Relaxed crystal structures

Li7VAs4 (C2/c), relaxed in r2SCAN:
{"group": "C2/c", "cell": {"a": 13.306, "b": 6.031, "c": 11.94, "beta": 116.71}, "sites": [["Li", "4e", 0, 0.2387, 0.25], ["Li", "8f", 0.0009, 0.2503, 0.0083], ["Li", "8f", 0.2404, 0.2272, 0.1212], ["Li", "8f", 0.2502, 0.2738, 0.6241], ["V", "4e", 0, 0.7391, 0.25], ["As", "8f", 0.1171, 0.0392, 0.6941], ["As", "8f", 0.1163, 0.4828, 0.923]]}

Li7VAs4 (P42/nmc), relaxed in r2SCAN:
{"group": "P4_2/nmc", "origin": 1, "cell": {"a": 8.417, "c": 6.045}, "sites": [["V", "2a", 0, 0, 0], ["Li", "2b", 0, 0, 0.5], ["Li", "4d", 0, 0.5, 0.956], ["Li", "8f", 0.259, 0.259, 0], ["As", "8g", 0, 0.233, 0.2179]]}
